Relaxed structures: P63/mmc NbSe2(0001) on P4/nmm Ta2Se(001)

12 cells of NbSe2(0001) on 11 of Ta2Se(001), with [11-20] along [130]; the film is strained by +2.8% and −2.9% in the plane and +0.2% along its normal. The learned potential PET-MAD placed the film on the substrate, for up to three pairs of terminations. DFT then relaxed up to 6 Å on each side of the interface, with the rest of the substrate held and the rest of the film rigid, and the same atoms of each slab alone.

The interface (24 Nb, 92 Se and 88 Ta atoms), relaxed in r2SCAN+rVV10:
204
Lattice="3.3664 10.0992 0 -10.0992 6.7328 0 0 0 43.2" pbc="T T F"
Se -0.003 1.685 6.725
Se -6.735 5.052 6.725
Se -3.369 5.052 6.725
Se -0.003 5.052 6.725
Se -6.736 8.418 6.725
Se -3.369 8.418 6.725
Se -0.003 8.418 6.725
Se -6.735 11.784 6.725
Se -3.369 11.784 6.725
Se -0.003 11.784 6.725
Se -6.736 15.151 6.725
Ta -1.686 3.363 7.934
Ta -8.419 6.729 7.934
Ta -5.053 6.729 7.934
Ta -1.686 6.73 7.934
Ta 1.68 6.73 7.934
Ta -8.419 10.096 7.934
Ta -5.053 10.096 7.934
Ta -1.686 10.096 7.934
Ta 1.68 10.096 7.934
Ta -5.053 13.462 7.934
Ta -1.686 13.462 7.934
Ta 0.001 1.684 9.536
Ta -6.732 5.05 9.536
Ta -3.365 5.05 9.536
Ta 0.001 5.05 9.536
Ta -6.732 8.416 9.536
Ta -3.365 8.416 9.536
Ta 0.001 8.417 9.536
Ta -6.732 11.783 9.536
Ta -3.365 11.783 9.536
Ta 0.001 11.783 9.536
Ta -6.732 15.149 9.536
Ta -5.05 3.366 11.055
Ta -1.683 3.366 11.055
Ta -8.416 6.733 11.055
Ta -5.05 6.733 11.055
Ta -1.683 6.733 11.055
Ta 1.683 6.733 11.055
Ta -8.416 10.099 11.055
Ta -5.05 10.099 11.055
Ta -1.683 10.099 11.055
Ta 1.683 10.099 11.055
Ta -5.05 13.466 11.055
Ta 0 1.683 12.683
Ta -6.733 5.05 12.683
Ta -3.366 5.05 12.683
Ta 0 5.05 12.683
Ta -6.733 8.416 12.683
Ta -3.366 8.416 12.683
Ta 0 8.416 12.683
Ta -6.733 11.782 12.683
Ta -3.366 11.782 12.683
Ta 0 11.782 12.683
Ta -6.733 15.149 12.683
Se -5.05 3.366 13.895
Se -1.683 3.366 13.895
Se -8.416 6.733 13.895
Se -5.05 6.733 13.895
Se -1.683 6.733 13.895
Se 1.683 6.733 13.895
Se -8.416 10.099 13.895
Se -5.05 10.099 13.895
Se -1.683 10.099 13.895
Se 1.683 10.099 13.895
Se -5.05 13.466 13.895
Se 0 1.683 16.672
Se -6.733 5.05 16.672
Se -3.366 5.05 16.672
Se 0 5.05 16.672
Se -6.733 8.416 16.672
Se -3.366 8.416 16.672
Se 0 8.416 16.672
Se -6.733 11.782 16.672
Se -3.366 11.782 16.672
Se 0 11.782 16.672
Se -6.733 15.149 16.672
Ta -5.05 3.366 17.885
Ta -1.683 3.366 17.885
Ta -8.416 6.733 17.885
Ta -5.05 6.733 17.885
Ta -1.683 6.733 17.885
Ta 1.683 6.733 17.885
Ta -8.416 10.099 17.885
Ta -5.05 10.099 17.885
Ta -1.683 10.099 17.885
Ta 1.683 10.099 17.885
Ta -5.05 13.466 17.885
Ta 0 1.683 19.512
Ta -6.733 5.05 19.512
Ta -3.366 5.05 19.512
Ta 0 5.05 19.512
Ta -6.733 8.416 19.512
Ta -3.366 8.416 19.512
Ta 0 8.416 19.512
Ta -6.733 11.782 19.512
Ta -3.366 11.782 19.512
Ta 0 11.782 19.512
Ta -6.733 15.149 19.512
Ta -5.05 3.368 21.04
Ta -1.682 3.368 21.033
Ta -8.416 6.729 21.04
Ta -5.051 6.732 21.038
Ta -1.686 6.738 21.032
Ta 1.682 6.734 21.032
Ta -8.413 10.095 21.03
Ta -5.048 10.097 21.035
Ta -1.684 10.103 21.039
Ta 1.683 10.1 21.038
Ta -5.05 13.463 21.039
Ta 0.003 1.679 22.67
Ta -6.734 5.046 22.677
Ta -3.361 5.052 22.667
Ta 0.001 5.05 22.655
Ta -6.734 8.411 22.67
Ta -3.365 8.419 22.67
Ta 0.001 8.419 22.668
Ta -6.74 11.782 22.662
Ta -3.369 11.788 22.675
Ta 0.005 11.787 22.675
Ta -6.735 15.145 22.673
Se -5.041 3.375 23.893
Se -1.667 3.376 23.88
Se -8.423 6.72 23.895
Se -5.052 6.728 23.885
Se -1.682 6.736 23.875
Se 1.675 6.728 23.881
Se -8.414 10.096 23.872
Se -5.052 10.099 23.875
Se -1.677 10.111 23.887
Se 1.687 10.101 23.894
Se -5.06 13.458 23.894
Se -6.771 7.91 26.928
Se -3.397 8.713 26.915
Se -0.041 0.334 26.991
Se -4.499 5.328 27.025
Se -0.035 9.554 26.977
Se -5.668 11.245 27.002
Se -2.288 12.05 26.991
Se -4.504 14.622 27.035
Se -2.293 2.788 27.065
Se 1.062 3.667 27.075
Se -1.135 6.167 27.084
Se 2.227 7.045 27.092
Nb -6.42 6.018 28.647
Nb -5.265 9.229 28.638
Nb -4.207 3.345 28.691
Nb -0.826 4.184 28.741
Nb -3.092 6.846 28.667
Nb 0.291 7.679 28.707
Nb -8.611 8.37 28.684
Nb -1.953 10.049 28.658
Nb 1.435 10.873 28.704
Nb -7.508 11.768 28.715
Nb -4.156 12.608 28.666
Nb -6.405 15.263 28.688
Se -2.313 2.79 30.347
Se 1.088 3.648 30.345
Se -4.519 5.352 30.284
Se -1.173 6.201 30.314
Se 2.224 7.048 30.312
Se -5.627 11.216 30.322
Se -2.294 12.046 30.323
Se -4.489 14.616 30.28
Se -0.027 0.333 30.37
Se -6.739 7.901 30.352
Se -3.412 8.732 30.356
Se -0.068 9.578 30.375
Se -0.321 2.306 33.356
Se -5.931 3.989 33.356
Se -2.565 4.831 33.356
Se 0.801 5.672 33.356
Se -8.176 6.514 33.356
Se -4.809 7.355 33.356
Se -1.443 8.197 33.356
Se 1.924 9.039 33.356
Se -7.053 9.88 33.356
Se -3.687 10.722 33.356
Se -0.321 11.563 33.356
Se -5.931 13.247 33.356
Nb -4.036 3.434 35
Nb -0.67 4.276 35
Nb -6.28 5.959 35
Nb -2.914 6.801 35
Nb 0.453 7.642 35
Nb -8.524 8.484 35
Nb -5.158 9.326 35
Nb -1.792 10.167 35
Nb 1.575 11.009 35
Nb -7.402 11.85 35
Nb -4.036 12.692 35
Nb -6.28 15.217 35
Se -0.321 2.306 36.669
Se -5.931 3.989 36.669
Se -2.565 4.83 36.669
Se 0.801 5.672 36.669
Se -8.176 6.514 36.669
Se -4.809 7.355 36.669
Se -1.443 8.197 36.669
Se 1.923 9.038 36.669
Se -7.054 9.88 36.669
Se -3.687 10.722 36.669
Se -0.321 11.563 36.669
Se -5.931 13.246 36.669

The strained slab of P63/mmc NbSe2(0001) alone (24 Nb and 48 Se atoms), relaxed in r2SCAN+rVV10:
72
Lattice="3.3664 10.0992 0 -10.0992 6.7328 0 0 0 23.04" pbc="T T F"
Se -0.039 0.283 6.697
Se -2.283 2.807 6.697
Se 1.083 3.649 6.699
Se -4.528 5.332 6.699
Se -1.162 6.175 6.699
Se 2.204 7.016 6.699
Se -6.772 7.858 6.694
Se -3.405 8.7 6.695
Se -0.039 9.541 6.695
Se -5.65 11.222 6.697
Se -2.284 12.065 6.7
Se -4.526 14.591 6.699
Nb -4.18 3.363 8.369
Nb -0.815 4.206 8.369
Nb -6.427 5.896 8.37
Nb -3.062 6.736 8.369
Nb 0.304 7.577 8.37
Nb -8.669 8.411 8.369
Nb -5.304 9.252 8.369
Nb -1.936 10.092 8.369
Nb 1.427 10.936 8.369
Nb -7.547 11.78 8.369
Nb -4.185 12.621 8.369
Nb -6.427 15.15 8.37
Se -0.044 0.284 10.023
Se -2.287 2.807 10.022
Se 1.078 3.649 10.021
Se -4.533 5.333 10.021
Se -1.167 6.175 10.021
Se 2.2 7.016 10.021
Se -6.777 7.859 10.025
Se -3.41 8.701 10.024
Se -0.043 9.542 10.025
Se -5.654 11.222 10.022
Se -2.289 12.065 10.02
Se -4.531 14.591 10.021
Se -0.397 2.219 12.99
Se -2.642 4.744 12.99
Se 0.725 5.585 12.99
Se -8.252 6.427 12.99
Se -4.886 7.269 12.99
Se -1.519 8.11 12.99
Se 1.847 8.952 12.99
Se -7.13 9.793 12.99
Se -3.764 10.635 12.99
Se -0.397 11.477 12.99
Se -6.008 13.16 12.99
Se -2.641 14.001 12.99
Nb -4.113 3.348 14.634
Nb -0.746 4.189 14.634
Nb -6.357 5.872 14.634
Nb -2.99 6.714 14.634
Nb 0.376 7.556 14.634
Nb -8.601 8.397 14.634
Nb -5.235 9.239 14.634
Nb -1.868 10.08 14.634
Nb 1.498 10.922 14.634
Nb -7.479 11.764 14.634
Nb -4.113 12.605 14.634
Nb -6.357 15.13 14.634
Se -0.397 2.219 16.304
Se -2.642 4.744 16.304
Se 0.725 5.585 16.304
Se -8.252 6.427 16.304
Se -4.886 7.268 16.304
Se -1.519 8.11 16.304
Se 1.847 8.952 16.304
Se -7.13 9.793 16.304
Se -3.764 10.635 16.304
Se -0.397 11.476 16.304
Se -6.008 13.16 16.304
Se -2.642 14.001 16.304
